Relaxed surfaces of Ru2PaGe2 (I4/mmm)

Miller indices refer to the conventional cell with roughly a = 4.2 Å, c = 9.8 Å. A slab's termination, or an adsorbate's site, needn't be the most stable one. Unless it was free, the lattice is the bulk crystal's, which may come from another functional.

A (103) slab (6 Ge, 3 Pa and 6 Ru atoms), relaxed in RPBE:
15
Lattice="4.2664 0 0 -2.1332 8.0893 0 0 0 22.024" pbc="T T F"
Ge 0 6.813 7.752
Ge 0 2.436 8.393
Ru 2.133 1.185 8.621
Pa 2.133 4.866 8.756
Ru 2.133 7.614 8.879
Ru 0 6.166 10.295
Ge 0 3.707 10.731
Pa 2.133 1.339 11.012
Ge 2.133 7.06 11.293
Ru 2.133 4.601 11.729
Ru 0 3.153 13.145
Pa 0 5.901 13.268
Ru 2.133 1.492 13.403
Ge 0 0.242 13.631
Ge 2.133 3.954 14.272

A (103) slab with N added as an adsorbate (12 Ge, 1 N, 6 Pa and 12 Ru atoms), relaxed in RPBE with the first 16 atoms held:
31
Lattice="2.1332 8.0893 0 -8.5328 0 0 0 0 22.024" pbc="T T F"
Ge -4.266 6.813 6.502
Ge 0 6.813 6.502
Ge -4.266 2.436 7.143
Ge 0 2.436 7.143
Ru -6.4 1.185 7.371
Ru -2.133 1.185 7.371
Pa -6.4 4.866 7.506
Pa -2.133 4.866 7.506
Ru -6.4 7.614 7.629
Ru -2.133 7.614 7.629
Ru -4.266 6.166 9.045
Ru 0 6.166 9.045
Ge -4.266 3.707 9.481
Ge 0 3.707 9.481
Pa -6.4 1.339 9.762
Pa -2.133 1.339 9.762
Ge -2.133 7.092 10.029
Ge -6.398 6.973 10.078
Ru -2.14 4.612 10.347
Ru -6.392 4.522 10.428
Ru -4.264 3.184 11.895
Ru -0.002 3.269 11.898
Ru -2.032 1.326 12.145
Ru -6.51 1.549 12.162
Pa -4.057 6.008 12.199
Pa -0.193 5.99 12.236
Ge -4.316 0.566 12.338
Ge -8.461 0.027 12.453
Ge -2.145 3.753 12.95
Ge -6.376 4.055 12.952
N -2.143 5.795 13.226

A (103) slab with N added as an adsorbate (12 Ge, 1 N, 6 Pa and 12 Ru atoms), relaxed in RPBE with the first 16 atoms held:
31
Lattice="2.1332 8.0893 0 -8.5328 0 0 0 0 22.024" pbc="T T F"
Ge -4.266 6.813 6.502
Ge 0 6.813 6.502
Ge -4.266 2.436 7.143
Ge 0 2.436 7.143
Ru -6.4 1.185 7.371
Ru -2.133 1.185 7.371
Pa -6.4 4.866 7.506
Pa -2.133 4.866 7.506
Ru -6.4 7.614 7.629
Ru -2.133 7.614 7.629
Ru -4.266 6.166 9.045
Ru 0 6.166 9.045
Ge -4.266 3.707 9.481
Ge 0 3.707 9.481
Pa -6.4 1.339 9.762
Pa -2.133 1.339 9.762
Ge -2.141 7.1 10
Ge -6.397 6.995 10.077
Ru -6.398 4.549 10.437
Ru -2.133 4.629 10.418
Ru 0.013 3.101 11.887
Ru -4.264 3.178 11.911
Ru -6.388 1.579 12.149
Ru -2.113 1.22 12.157
Pa -4.041 5.984 12.167
Pa -0.282 6.019 12.188
Ge -8.439 0.249 12.386
Ge -4.331 0.372 12.534
Ge -2.112 3.59 12.897
Ge -6.423 4.098 12.941
N -2.174 6.502 13.156
